Relaxed structures from a DFT study of these cases:
- the reaction N-H* + Ru(tmm)(CO)3 → N-Ru(CO)3(tmm·H)* (Ru(tmm)(CO)3 = tricarbonyl(trimethylenemethane)ruthenium) at a full inhibitor layer of acetic acid (bound by AcOH + NH2* → C2H3O2* + NH3; 4.3 per nm²), less one molecule per cell, on amorphous Si3N4 with 4.3 NH2 and 4.3 NH per nm²
- tricarbonyl(trimethylenemethane)ruthenium adsorbed on a full inhibitor layer of acetic acid (bound by AcOH + NH2* → C2H3O2* + NH3; 4.3 per nm²), less one molecule per cell, on amorphous Si3N4 with 4.3 NH2 and 4.3 NH per nm²
- the reaction Ru(tmm)(CO)3 → Ru(tmm)(CO)2* + CO (Ru(tmm)(CO)3 = tricarbonyl(trimethylenemethane)ruthenium) at a full inhibitor layer of acetic acid (bound by AcOH + NH2* → C2H3O2* + NH3; 4.3 per nm²), less one molecule per cell, on amorphous Si3N4 with 4.3 NH2 and 4.3 NH per nm²
- the reaction [C2H3O2]* + Ru(tmm)(CO)3 → [C2H3O2]Ru(tmm)(CO)2* + CO (Ru(tmm)(CO)3 = tricarbonyl(trimethylenemethane)ruthenium) at a full inhibitor layer of acetic acid (bound by AcOH + NH2* → C2H3O2* + NH3; 4.3 per nm²), less one molecule per cell, on amorphous Si3N4 with 4.3 NH2 and 4.3 NH per nm²
- the reaction Ru(tmm)(CO)3 → Ru(tmm)(CO)2* + CO (Ru(tmm)(CO)3 = tricarbonyl(trimethylenemethane)ruthenium) at a full inhibitor layer of acetic acid (bound by AcOH + NH2* → C2H3O2* + NH3; 4.3 per nm²) on amorphous Si3N4 with 4.3 NH2 and 4.3 NH per nm²
- the reaction [C2H3O2]* + Ru(tmm)(CO)3 → [C2H3O2]Ru(tmm)(CO)2* + CO (Ru(tmm)(CO)3 = tricarbonyl(trimethylenemethane)ruthenium) at a full inhibitor layer of acetic acid (bound by AcOH + NH2* → C2H3O2* + NH3; 4.3 per nm²) on amorphous Si3N4 with 4.3 NH2 and 4.3 NH per nm²
- tricarbonyl(trimethylenemethane)ruthenium adsorbed on a full inhibitor layer of acetic acid (bound by AcOH + NH2* → C2H3O2* + NH3; 4.3 per nm²) on amorphous Si3N4 with 4.3 NH2 and 4.3 NH per nm²
- the reaction N-H* + Ru(tmm)(CO)3 → N-Ru(CO)3(tmm·H)* (Ru(tmm)(CO)3 = tricarbonyl(trimethylenemethane)ruthenium) at a full inhibitor layer of acetic acid (bound by AcOH + NH2* → C2H3O2* + NH3; 4.3 per nm²) on amorphous Si3N4 with 4.3 NH2 and 4.3 NH per nm²

They can include metastable forms and reference structures, such as a clean host or a free molecule. Learned potentials proposed many of the starting structures, and made any amorphous part.

A slab (C15H38N42O11RuSi31), relaxed in r2SCAN+rVV10 with the first 39 atoms held:
138
Lattice="10.7284 0 0 0.5929 10.8538 0 0 0 27.5" pbc="T T F"
H 2.188 4.547 6
H 5.754 2.33 6.18
H 10.494 4.261 6.169
H 3.997 7.335 6.398
H 6.981 8.052 6.417
H 3.483 2.948 6.589
H 6.258 10.457 6.727
H 5.228 4.859 6.786
Si 1.007 4.577 6.898
H 1.956 8.568 7.009
H 10.335 1.802 7.178
N 3.734 6.919 7.282
Si 5.192 1.868 7.478
N 3.711 2.662 7.536
N 8.811 6.255 7.483
H 2.967 10.382 7.474
N 5.474 0.144 7.553
H 8.732 0.884 7.605
H 11.187 8.916 7.608
N 0.959 6.191 7.706
Si 7.428 7.49 7.714
N 8.138 0.096 7.828
Si 4.791 5.75 7.882
Si 2.231 7.385 7.867
N 10.335 8.554 8.019
N 1.193 3.546 8.275
Si 10.277 6.88 8.401
N 3.258 10.443 8.433
Si 10.619 2.415 8.501
N 6.178 6.616 8.522
Si 6.697 0.455 8.707
N 6.376 2.136 8.839
Si 2.889 3.427 8.774
Si 9.291 9.658 8.783
Si 8.696 4.95 8.914
N 7.897 8.588 8.904
N 9.094 3.269 8.985
N 3.942 4.813 9.137
N 2.371 7.853 9.543
Si 2.261 0.797 9.614
N 0.54 1.14 9.563
Si 3.479 9.263 9.638
Si 7.493 3.033 9.832
N 9.806 5.957 9.782
N 7.269 4.74 9.882
N 3.085 2.265 9.994
N 4.977 8.648 10.034
Si 6.637 8.919 10.036
Si 6.42 6.199 10.214
N 7.108 10.53 10.344
N 9.648 10.516 10.314
Si 3.929 5.093 10.829
N 3.41 10.563 10.81
Si 10.525 0.261 10.901
Si 1.958 7.079 11.11
N 7.038 7.59 11.083
N 5.006 6.293 11.233
N 2.3 5.347 11.28
Si 10.03 5.751 11.445
N 7.764 2.459 11.455
Si 8.432 10.321 11.511
Si 3.665 2.453 11.613
N 4.654 3.799 11.641
Si 4.695 7.941 11.642
N 0.954 9.682 11.633
N 10.522 4.112 11.812
N 11.1 7.058 11.753
N 3.027 8 12.149
N 4.741 1.255 12.185
N 10.48 1.366 12.264
Si 9.417 2.777 12.293
Si 1.443 4.234 12.314
Si 4.368 10.702 12.26
N 8.949 8.848 12.37
Si 6.443 1.718 12.481
N 8.693 5.991 12.471
Si 7.932 7.486 12.501
Si 10.63 8.568 12.451
N 2.214 2.702 12.551
H 4.898 4.111 12.578
N 5.274 9.277 12.62
N 7.4 0.381 12.892
Si 2.129 9.359 12.867
Si 1.279 1.391 13.184
H 8.587 5.306 13.216
N 2.928 10.844 13.313
H 5.459 9.123 13.603
H 7.824 10.685 13.722
O 6.247 2.748 13.806
N 9.009 3.298 13.883
O 1.317 4.893 13.881
O 6.982 7.478 13.898
N 0.853 8.799 13.891
O 3.51 5.273 14.209
H 9.823 3.618 14.393
H 8.475 2.672 14.467
C 2.367 5.295 14.611
H 0.923 8.127 14.639
O 0.72 1.737 14.729
C 5.846 2.274 15.004
C 7.527 7.161 15.095
O 5.683 1.091 15.219
O 8.721 7.087 15.27
O 3.676 8.783 15.401
O 2.625 2.453 15.691
H 4.883 4.035 15.656
H 5.604 6.465 15.738
C 1.455 2.163 15.767
C 5.68 3.372 16
H 6.6 3.96 16.037
C 1.969 5.745 15.985
H 0.951 6.132 16.006
C 6.489 6.951 16.15
H 2.68 6.479 16.355
H 6.187 7.929 16.53
C 3.765 9.073 16.506
H 2.019 4.871 16.641
H 10.445 2.814 16.827
C 0.629 2.246 17.017
H 5.437 2.969 16.978
H 6.909 6.383 16.977
H 4.014 1.125 17.209
H 6.452 10.389 17.193
H 0.322 1.24 17.31
H 1.2 2.707 17.819
C 3.781 0.808 18.216
C 6.174 10.067 18.19
Ru 4.018 9.449 18.359
H 6.86 9.402 18.702
H 3.047 1.396 18.755
C 2.17 9.562 18.838
C 4.309 7.629 18.862
C 4.753 0.08 18.968
O 1.067 9.671 19.127
O 4.511 6.542 19.161
C 4.88 10.388 20.205
H 3.567 0.098 20.785
H 5.535 9.733 20.767

A slab (C15H38N42O11RuSi31), relaxed in r2SCAN+rVV10 with the first 39 atoms held:
138
Lattice="10.7284 0 0 0.5929 10.8538 0 0 0 27.5" pbc="T T F"
H 2.188 4.547 6
H 5.754 2.33 6.18
H 10.494 4.261 6.169
H 3.997 7.335 6.398
H 6.981 8.052 6.417
H 3.483 2.948 6.589
H 6.258 10.457 6.727
H 5.228 4.859 6.786
Si 1.007 4.577 6.898
H 1.956 8.568 7.009
H 10.335 1.802 7.178
N 3.734 6.919 7.282
Si 5.192 1.868 7.478
N 3.711 2.662 7.536
N 8.811 6.255 7.483
H 2.967 10.382 7.474
N 5.474 0.144 7.553
H 8.732 0.884 7.605
H 11.187 8.916 7.608
N 0.959 6.191 7.706
Si 7.428 7.49 7.714
N 8.138 0.096 7.828
Si 4.791 5.75 7.882
Si 2.231 7.385 7.867
N 10.335 8.554 8.019
N 1.193 3.546 8.275
Si 10.277 6.88 8.401
N 3.258 10.443 8.433
Si 10.619 2.415 8.501
N 6.178 6.616 8.522
Si 6.697 0.455 8.707
N 6.376 2.136 8.839
Si 2.889 3.427 8.774
Si 9.291 9.658 8.783
Si 8.696 4.95 8.914
N 7.897 8.588 8.904
N 9.094 3.269 8.985
N 3.942 4.813 9.137
N 2.371 7.853 9.543
Si 2.259 0.796 9.614
N 0.537 1.137 9.561
Si 3.481 9.261 9.636
Si 7.496 3.032 9.832
N 9.8 5.959 9.786
N 7.27 4.74 9.884
N 3.078 2.266 9.997
N 4.978 8.642 10.028
Si 6.638 8.918 10.036
Si 6.422 6.199 10.213
N 7.104 10.531 10.345
N 9.643 10.509 10.318
Si 3.931 5.095 10.828
N 3.412 10.564 10.808
Si 10.522 0.259 10.897
Si 1.959 7.076 11.108
N 7.047 7.586 11.078
N 5.01 6.292 11.235
N 2.303 5.345 11.285
N 7.771 2.457 11.449
Si 10.027 5.749 11.451
Si 8.425 10.323 11.518
Si 3.661 2.456 11.615
N 4.652 3.799 11.637
Si 4.699 7.942 11.639
N 0.958 9.675 11.617
N 11.101 7.057 11.746
N 10.521 4.108 11.807
N 3.031 7.996 12.15
N 4.738 1.264 12.199
N 10.48 1.356 12.264
Si 9.418 2.775 12.305
Si 1.438 4.233 12.318
Si 4.369 10.708 12.256
Si 10.63 8.567 12.44
N 8.946 8.849 12.385
Si 6.446 1.733 12.48
N 8.71 6.002 12.507
Si 7.925 7.483 12.508
N 2.217 2.701 12.567
H 4.919 4.106 12.569
N 5.269 9.286 12.604
N 7.386 0.386 12.891
Si 2.131 9.361 12.853
Si 1.268 1.386 13.195
H 8.611 5.327 13.264
N 2.931 10.838 13.314
H 5.564 9.156 13.561
O 6.281 2.809 13.767
O 6.902 7.515 13.841
H 7.862 10.723 13.752
N 9.026 3.276 13.897
O 1.294 4.92 13.865
N 0.856 8.808 13.877
O 3.477 5.209 14.299
H 9.835 3.581 14.428
H 8.506 2.635 14.479
C 2.313 5.341 14.625
O 0.737 1.78 14.715
H 0.917 8.186 14.667
C 6.004 2.358 15.01
H 3.305 2.647 15.024
C 7.152 7.063 15.094
H 9.909 10.596 15.122
O 5.782 1.192 15.242
O 8.24 6.683 15.448
H 8.764 9.194 15.445
H 5.113 6.573 15.456
H 3.095 1.05 15.71
C 1.371 2.305 15.796
H 5.244 4.181 15.766
H 0.848 6.345 15.83
C 9.24 10.096 15.812
C 2.846 2.1 15.852
C 1.854 5.938 15.917
C 5.922 7.124 15.943
C 6.028 3.462 16.016
H 6.981 3.992 15.956
H 5.596 8.164 16.032
H 2.565 6.686 16.265
O 0.721 2.895 16.621
H 9.487 1.608 16.731
H 1.793 5.136 16.659
H 3.237 2.463 16.799
H 6.127 6.719 16.931
O 2.303 10.04 16.892
C 8.614 10.851 16.852
H 5.874 3.062 17.015
C 1.222 9.982 17.274
C 8.816 1.059 17.38
H 7.386 9.186 17.504
Ru 10.136 9.83 17.844
C 7.91 10.077 17.827
C 10.116 7.919 17.971
O 10.077 6.782 18.087
H 8.464 1.589 18.258
H 7.508 10.575 18.7
C 10.43 10.141 19.71
O 10.583 10.363 20.822

A slab (C8H32N42O8Si31), relaxed in r2SCAN+rVV10 with the first 39 atoms held:
121
Lattice="10.7284 0 0 0.5929 10.8538 0 0 0 25" pbc="T T F"
H 2.188 4.547 6
H 5.754 2.33 6.18
H 10.494 4.261 6.169
H 3.997 7.335 6.398
H 6.981 8.052 6.418
H 3.483 2.948 6.589
H 6.258 10.457 6.727
H 5.228 4.859 6.786
Si 1.007 4.577 6.898
H 1.956 8.568 7.009
H 10.335 1.802 7.179
N 3.734 6.919 7.282
Si 5.192 1.868 7.478
N 3.711 2.662 7.536
N 8.811 6.255 7.483
H 2.967 10.382 7.474
N 5.474 0.144 7.553
H 8.732 0.884 7.606
H 11.187 8.916 7.608
N 0.959 6.191 7.706
Si 7.428 7.49 7.714
N 8.138 0.096 7.828
Si 4.791 5.75 7.882
Si 2.231 7.385 7.867
N 10.335 8.554 8.019
N 1.193 3.546 8.275
Si 10.277 6.88 8.401
N 3.258 10.443 8.433
Si 10.619 2.415 8.501
N 6.178 6.616 8.522
Si 6.697 0.455 8.707
N 6.376 2.136 8.839
Si 2.889 3.427 8.774
Si 9.291 9.658 8.783
Si 8.696 4.95 8.914
N 7.897 8.588 8.904
N 9.094 3.269 8.985
N 3.942 4.813 9.137
N 2.371 7.853 9.543
Si 2.26 0.795 9.616
N 0.541 1.14 9.561
Si 3.48 9.261 9.635
Si 7.489 3.035 9.84
N 9.797 5.962 9.787
N 7.271 4.743 9.886
N 3.081 2.265 9.996
N 4.976 8.635 10.018
Si 6.633 8.92 10.032
Si 6.422 6.2 10.213
N 7.105 10.53 10.339
N 9.646 10.521 10.307
Si 3.939 5.087 10.83
N 3.408 10.559 10.813
Si 10.518 0.273 10.897
Si 1.97 7.07 11.104
N 7.037 7.591 11.086
N 5.013 6.288 11.242
N 2.313 5.342 11.279
Si 10.041 5.743 11.448
N 7.743 2.478 11.472
Si 8.432 10.31 11.501
Si 3.665 2.453 11.613
N 4.661 3.794 11.645
Si 4.704 7.942 11.635
N 0.957 9.69 11.619
N 0.386 7.053 11.738
N 10.534 4.101 11.792
N 3.034 7.999 12.145
N 4.736 1.255 12.188
N 10.47 1.372 12.261
Si 9.398 2.782 12.323
Si 1.443 4.23 12.309
N 8.966 8.84 12.349
Si 4.36 10.708 12.267
Si 10.643 8.563 12.424
Si 6.439 1.702 12.494
N 8.731 6.009 12.515
Si 7.945 7.486 12.5
N 2.224 2.7 12.567
H 4.891 4.106 12.586
N 5.247 9.284 12.61
Si 2.13 9.364 12.849
N 7.373 0.344 12.87
Si 1.255 1.397 13.186
H 8.633 5.354 13.289
N 2.916 10.848 13.322
H 5.75 9.216 13.482
H 7.933 10.715 13.755
O 6.23 2.678 13.865
N 8.957 3.24 13.888
O 1.334 4.929 13.858
O 7.031 7.651 13.896
N 0.861 8.783 13.874
H 8.003 3.347 14.184
O 3.538 5.147 14.247
H 9.619 3.224 14.649
C 2.383 5.289 14.601
H 0.961 8.085 14.596
O 0.678 1.837 14.676
C 6.676 6.768 14.86
C 5.894 2.104 15.047
O 7.173 5.678 14.974
H 4.707 7.476 15.133
O 5.664 0.92 15.15
H 3.246 2.516 15.222
C 5.606 7.335 15.739
C 1.232 2.322 15.809
H 2.863 0.937 15.861
H 5.212 3.923 15.902
C 1.989 5.861 15.932
C 2.677 2.002 16.002
H 0.921 6.059 15.987
H 2.571 6.761 16.131
H 5.908 8.313 16.118
C 5.867 3.09 16.165
H 6.861 3.521 16.295
O 0.556 2.969 16.566
H 5.39 6.652 16.556
H 2.233 5.13 16.706
H 3.009 2.333 16.982
H 5.544 2.6 17.079

A slab (C15H38N42O11RuSi31), relaxed in r2SCAN+rVV10 with the first 39 atoms held:
138
Lattice="10.7284 0 0 0.5929 10.8538 0 0 0 27.5" pbc="T T F"
H 2.188 4.547 6
H 5.754 2.33 6.18
H 10.494 4.261 6.169
H 3.997 7.335 6.398
H 6.981 8.052 6.417
H 3.483 2.948 6.589
H 6.258 10.457 6.727
H 5.228 4.859 6.786
Si 1.007 4.577 6.898
H 1.956 8.568 7.009
H 10.335 1.802 7.178
N 3.734 6.919 7.282
Si 5.192 1.868 7.478
N 3.711 2.662 7.536
N 8.811 6.255 7.483
H 2.967 10.382 7.474
N 5.474 0.144 7.553
H 8.732 0.884 7.605
H 11.187 8.916 7.608
N 0.959 6.191 7.706
Si 7.428 7.49 7.714
N 8.138 0.096 7.828
Si 4.791 5.75 7.882
Si 2.231 7.385 7.867
N 10.335 8.554 8.019
N 1.193 3.546 8.275
Si 10.277 6.88 8.401
N 3.258 10.443 8.433
Si 10.619 2.415 8.501
N 6.178 6.616 8.522
Si 6.697 0.455 8.707
N 6.376 2.136 8.839
Si 2.889 3.427 8.774
Si 9.291 9.658 8.783
Si 8.696 4.95 8.914
N 7.897 8.588 8.904
N 9.094 3.269 8.985
N 3.942 4.813 9.137
N 2.371 7.853 9.543
Si 2.249 0.792 9.618
N 0.528 1.142 9.583
Si 3.476 9.265 9.64
Si 7.492 3.032 9.841
N 9.805 5.957 9.786
N 7.272 4.741 9.886
N 3.095 2.247 9.971
N 4.97 8.648 10.04
Si 6.632 8.913 10.032
Si 6.419 6.198 10.212
N 7.105 10.524 10.336
N 9.649 10.499 10.33
Si 3.942 5.086 10.828
N 3.376 10.554 10.825
Si 10.508 0.283 10.936
Si 1.965 7.065 11.098
N 7.048 7.583 11.071
N 5.007 6.294 11.237
N 2.306 5.342 11.252
N 7.763 2.462 11.465
Si 10.034 5.745 11.451
Si 8.416 10.304 11.512
Si 3.679 2.444 11.583
N 4.684 3.779 11.602
Si 4.691 7.941 11.649
N 11.108 7.058 11.741
N 0.909 9.708 11.722
N 10.541 4.117 11.822
N 4.731 1.242 12.173
N 3.013 7.993 12.157
N 10.476 1.385 12.307
Si 9.409 2.798 12.322
Si 1.464 4.228 12.296
Si 4.345 10.704 12.278
N 8.93 8.83 12.397
Si 6.431 1.714 12.486
N 2.225 2.692 12.493
H 4.915 4.077 12.548
N 8.725 6 12.508
Si 7.907 7.457 12.511
Si 10.604 8.54 12.45
N 5.247 9.28 12.623
N 7.363 0.357 12.876
Si 2.121 9.347 12.885
Si 1.295 1.422 13.206
H 8.617 5.321 13.265
N 2.902 10.829 13.344
H 5.549 9.154 13.581
H 7.758 10.687 13.718
O 6.242 2.717 13.822
O 6.89 7.492 13.834
N 8.982 3.344 13.871
O 1.454 4.89 13.871
N 0.871 8.618 13.949
O 3.687 5.15 13.973
H 1.111 7.681 14.262
H 8.164 3.034 14.364
H 9.739 3.567 14.501
C 2.602 5.163 14.517
H 9.01 0.483 14.608
O 0.868 1.92 14.742
H 8.363 9.153 14.895
C 5.853 2.179 15.02
C 6.867 6.76 14.983
O 5.678 0.993 15.157
O 7.691 5.927 15.252
H 4.785 6.931 15.257
O 2.952 2.388 15.448
C 9.287 0.39 15.649
C 1.777 2.269 15.686
H 5.144 4.047 15.686
C 5.694 7.145 15.824
C 8.702 9.141 15.922
C 2.413 5.526 15.952
H 5.72 8.216 16.035
H 9.742 1.261 16.092
C 5.75 3.227 16.072
H 2.498 6.612 16.057
Ru 10.934 9.291 16.111
H 6.745 3.636 16.27
H 1.44 5.23 16.328
H 3.209 5.074 16.541
C 9.191 10.342 16.504
H 8.264 8.393 16.57
C 1.939 9.858 16.575
H 5.695 6.583 16.754
O 2.977 10.201 16.95
C 1.15 2.492 17.026
H 5.319 2.807 16.974
H 0.298 3.17 16.951
C 10.987 7.649 17.002
H 0.774 1.538 17.399
H 1.891 2.883 17.717
O 10.848 6.756 17.724
C 9.835 10.147 17.777
O 6.004 10.026 17.952
C 5.188 0.265 18.112
H 9.723 0.143 18.247
H 9.42 9.418 18.462

A slab (C14H38N42O10RuSi31), relaxed in r2SCAN+rVV10 with the first 39 atoms held:
136
Lattice="10.7284 0 0 0.5929 10.8538 0 0 0 27.5" pbc="T T F"
H 2.188 4.547 6
H 5.754 2.33 6.18
H 10.494 4.261 6.169
H 3.997 7.335 6.398
H 6.981 8.052 6.417
H 3.483 2.948 6.589
H 6.258 10.457 6.727
H 5.228 4.859 6.786
Si 1.007 4.577 6.898
H 1.956 8.568 7.009
H 10.335 1.802 7.178
N 3.734 6.919 7.282
Si 5.192 1.868 7.478
N 3.711 2.662 7.536
N 8.811 6.255 7.483
H 2.967 10.382 7.474
N 5.474 0.144 7.553
H 8.732 0.884 7.605
H 11.187 8.916 7.608
N 0.959 6.191 7.706
Si 7.428 7.49 7.714
N 8.138 0.096 7.828
Si 4.791 5.75 7.882
Si 2.231 7.385 7.867
N 10.335 8.554 8.019
N 1.193 3.546 8.275
Si 10.277 6.88 8.401
N 3.258 10.443 8.433
Si 10.619 2.415 8.501
N 6.178 6.616 8.522
Si 6.697 0.455 8.707
N 6.376 2.136 8.839
Si 2.889 3.427 8.774
Si 9.291 9.658 8.783
Si 8.696 4.95 8.914
N 7.897 8.588 8.904
N 9.094 3.269 8.985
N 3.942 4.813 9.137
N 2.371 7.853 9.543
Si 2.248 0.792 9.618
N 0.528 1.143 9.583
Si 3.475 9.265 9.639
Si 7.49 3.033 9.843
N 9.804 5.957 9.787
N 7.272 4.742 9.887
N 3.094 2.247 9.97
N 4.969 8.647 10.037
Si 6.631 8.914 10.031
Si 6.419 6.199 10.212
N 7.106 10.523 10.334
N 9.65 10.501 10.328
Si 3.944 5.086 10.828
N 3.374 10.554 10.825
Si 10.508 0.286 10.937
Si 1.966 7.064 11.097
N 7.048 7.583 11.07
N 5.008 6.295 11.238
N 2.307 5.343 11.251
N 7.757 2.466 11.471
Si 10.035 5.745 11.454
Si 8.417 10.3 11.508
Si 3.68 2.445 11.581
N 4.686 3.78 11.604
Si 4.691 7.943 11.648
N 11.11 7.058 11.74
N 0.909 9.71 11.721
N 10.543 4.119 11.829
N 4.731 1.242 12.165
N 3.013 7.994 12.156
N 10.474 1.387 12.307
Si 9.405 2.8 12.327
Si 1.468 4.231 12.3
Si 4.344 10.706 12.277
Si 10.607 8.54 12.449
N 8.932 8.828 12.393
Si 6.429 1.706 12.489
N 2.226 2.693 12.494
N 8.729 6.004 12.516
Si 7.907 7.458 12.509
H 4.906 4.08 12.553
N 5.244 9.283 12.62
N 7.365 0.349 12.871
Si 2.122 9.349 12.882
Si 1.293 1.425 13.204
H 8.608 5.318 13.265
N 2.9 10.833 13.344
H 5.571 9.169 13.569
H 7.762 10.677 13.711
O 6.895 7.519 13.832
O 6.233 2.674 13.853
N 8.964 3.333 13.873
O 1.477 4.899 13.872
N 0.876 8.614 13.947
O 3.714 5.148 13.969
H 1.118 7.674 14.249
H 8.086 3.121 14.313
H 9.698 3.525 14.537
C 2.63 5.171 14.513
H 9.004 0.459 14.627
O 0.856 1.926 14.736
H 8.38 9.123 14.909
C 5.831 2.077 15.022
C 6.777 6.763 14.958
O 5.62 0.893 15.093
O 7.493 5.83 15.204
H 4.727 7.184 15.238
O 2.931 2.412 15.456
C 9.293 0.359 15.665
C 1.755 2.291 15.684
H 5.177 3.923 15.812
C 5.655 7.265 15.809
C 2.442 5.549 15.944
C 8.73 9.099 15.931
H 2.471 6.639 16.029
H 5.809 8.319 16.048
H 9.745 1.231 16.109
C 5.76 3.062 16.136
Ru 10.959 9.266 16.115
H 1.489 5.213 16.336
H 6.767 3.426 16.358
H 3.266 5.147 16.53
C 9.211 10.302 16.521
H 8.302 8.339 16.573
C 1.964 9.847 16.574
H 5.581 6.679 16.721
H 0.229 3.151 16.925
O 2.997 10.2 16.949
C 1.114 2.52 17.017
H 5.319 2.594 17.011
C 11.023 7.628 17.008
H 0.79 1.557 17.414
H 1.832 2.966 17.699
O 10.883 6.737 17.734
C 9.865 10.108 17.789
H 9.75 0.107 18.257
H 9.461 9.374 18.477

A slab (C8H32N42O8Si31), relaxed in r2SCAN+rVV10 with the first 39 atoms held:
121
Lattice="10.7284 0 0 0.5929 10.8538 0 0 0 25" pbc="T T F"
H 2.188 4.547 6
H 5.754 2.33 6.18
H 10.494 4.261 6.169
H 3.997 7.335 6.398
H 6.981 8.052 6.418
H 3.483 2.948 6.589
H 6.258 10.457 6.727
H 5.228 4.859 6.786
Si 1.007 4.577 6.898
H 1.956 8.568 7.009
H 10.335 1.802 7.179
N 3.734 6.919 7.282
Si 5.192 1.868 7.478
N 3.711 2.662 7.536
N 8.811 6.255 7.483
H 2.967 10.382 7.474
N 5.474 0.144 7.553
H 8.732 0.884 7.606
H 11.187 8.916 7.608
N 0.959 6.191 7.706
Si 7.428 7.49 7.714
N 8.138 0.096 7.828
Si 4.791 5.75 7.882
Si 2.231 7.385 7.867
N 10.335 8.554 8.019
N 1.193 3.546 8.275
Si 10.277 6.88 8.401
N 3.258 10.443 8.433
Si 10.619 2.415 8.501
N 6.178 6.616 8.522
Si 6.697 0.455 8.707
N 6.376 2.136 8.839
Si 2.889 3.427 8.774
Si 9.291 9.658 8.783
Si 8.696 4.95 8.914
N 7.897 8.588 8.904
N 9.094 3.269 8.985
N 3.942 4.813 9.137
N 2.371 7.853 9.543
Si 2.26 0.797 9.614
N 0.538 1.14 9.565
Si 3.479 9.262 9.638
Si 7.494 3.032 9.833
N 9.802 5.959 9.784
N 7.271 4.741 9.885
N 3.086 2.263 9.991
N 4.977 8.645 10.03
Si 6.637 8.918 10.036
Si 6.42 6.199 10.213
N 7.106 10.53 10.344
N 9.645 10.514 10.317
Si 3.931 5.092 10.828
N 3.406 10.562 10.812
Si 10.522 0.265 10.903
Si 1.958 7.075 11.107
N 7.042 7.587 11.08
N 5.007 6.292 11.233
N 2.299 5.345 11.274
Si 10.028 5.751 11.449
N 7.765 2.459 11.454
Si 8.428 10.321 11.514
Si 3.666 2.452 11.611
N 4.656 3.797 11.635
Si 4.697 7.941 11.64
N 0.951 9.682 11.629
N 11.101 7.057 11.748
N 10.52 4.112 11.811
N 3.027 7.998 12.148
N 4.74 1.255 12.187
N 10.48 1.365 12.27
Si 9.415 2.776 12.297
Si 1.442 4.229 12.305
Si 4.365 10.706 12.262
Si 10.629 8.566 12.444
N 8.946 8.846 12.38
Si 6.443 1.724 12.486
N 2.213 2.699 12.544
N 8.707 6.001 12.497
Si 7.926 7.483 12.507
H 4.902 4.105 12.573
N 5.267 9.281 12.611
N 7.396 0.382 12.891
Si 2.127 9.36 12.858
Si 1.28 1.393 13.193
H 8.584 5.311 13.236
N 2.927 10.837 13.321
H 5.544 9.147 13.574
H 7.837 10.702 13.734
O 6.247 2.767 13.795
N 9.009 3.299 13.882
O 1.328 4.897 13.872
O 6.929 7.504 13.861
N 0.854 8.791 13.887
O 3.526 5.271 14.16
H 9.815 3.628 14.4
H 8.461 2.689 14.47
C 2.388 5.308 14.577
H 0.93 8.108 14.626
O 0.741 1.755 14.738
C 5.874 2.281 15.005
C 7.245 7.074 15.107
O 5.756 1.097 15.221
O 8.359 6.743 15.428
H 5.249 6.479 15.531
O 2.672 2.454 15.668
H 4.868 4.015 15.657
C 1.505 2.168 15.767
C 2.025 5.804 15.946
C 5.684 3.376 16
H 6.587 3.99 16.039
H 0.958 5.996 16.045
C 6.038 7.076 15.993
H 5.663 8.098 16.086
H 2.603 6.699 16.174
H 2.318 5.032 16.662
H 10.632 2.981 16.911
C 0.706 2.25 17.034
H 5.449 2.958 16.974
H 6.292 6.689 16.976
H 0.231 1.289 17.232
H 1.346 2.537 17.864
